Relaxed structures: MgScPt

In MgScPt, every Pt atom was replaced by Ni or Cu. Each began in the structure of MgScPt, and the atoms and the lattice relaxed within its symmetry.

MgScPt (Cmcm), relaxed in PBEsol:
{"group": "Cmcm", "cell": {"a": 4.335, "b": 9.11, "c": 5.553}, "sites": [["Mg", "4a", 0, 0, 0], ["Pt", "4c", 0, 0.3903, 0.25], ["Sc", "4c", 0, 0.2977, 0.75]]}

MgScPt (Cmcm), relaxed in r2SCAN+SOC:
{"group": "Cmcm", "cell": {"a": 4.334, "b": 9.227, "c": 5.568}, "sites": [["Mg", "4a", 0, 0, 0], ["Pt", "4c", 0, 0.3922, 0.25], ["Sc", "4c", 0, 0.297, 0.75]]}

MgScNi (Cmcm), relaxed in PBEsol:
{"group": "Cmcm", "cell": {"a": 4.204, "b": 8.828, "c": 5.495}, "sites": [["Mg", "4a", 0, 0, 0], ["Ni", "4c", 0, 0.3902, 0.25], ["Sc", "4c", 0, 0.301, 0.75]]}

MgScNi (Cmcm), relaxed in r2SCAN+SOC:
{"group": "Cmcm", "cell": {"a": 4.207, "b": 8.978, "c": 5.522}, "sites": [["Mg", "4a", 0, 0, 0], ["Ni", "4c", 0, 0.393, 0.25], ["Sc", "4c", 0, 0.2994, 0.75]]}

MgScCu (started in Cmcm), unstable to distortion according to a learned potential, relaxed in PBEsol:
{"group": "P6_3/mmc", "cell": {"a": 4.662, "c": 5.664}, "sites": [["Cu", "2c", "1/3", "2/3", 0.25], ["Mg", "2a", 0, 0, 0], ["Sc", "2d", "1/3", "2/3", 0.75]]}

MgScCu (started in Cmcm), unstable to distortion according to a learned potential, relaxed in r2SCAN+SOC:
{"group": "P6_3/mmc", "cell": {"a": 4.701, "c": 5.697}, "sites": [["Cu", "2c", "1/3", "2/3", 0.25], ["Mg", "2a", 0, 0, 0], ["Sc", "2d", "1/3", "2/3", 0.75]]}

MgScCu (Cmcm), held on the lattice of MgScPt, relaxed in r2SCAN:
{"group": "Cmcm", "cell": {"a": 4.327, "b": 9.252, "c": 5.585}, "sites": [["Cu", "4c", 0, 0.3848, 0.25], ["Mg", "4a", 0, 0, 0], ["Sc", "4c", 0, 0.3056, 0.75]]}

MgScCu (Cmcm), held on the lattice of MgScPt, relaxed in PBEsol:
{"group": "Cmcm", "cell": {"a": 4.335, "b": 9.11, "c": 5.553}, "sites": [["Cu", "4c", 0, 0.3818, 0.25], ["Mg", "4a", 0, 0, 0], ["Sc", "4c", 0, 0.3069, 0.75]]}

MgScCu (Cmcm), held on the lattice of MgScPt, relaxed in r2SCAN+SOC:
{"group": "Cmcm", "cell": {"a": 4.334, "b": 9.227, "c": 5.568}, "sites": [["Cu", "4c", 0, 0.3848, 0.25], ["Mg", "4a", 0, 0, 0], ["Sc", "4c", 0, 0.3058, 0.75]]}
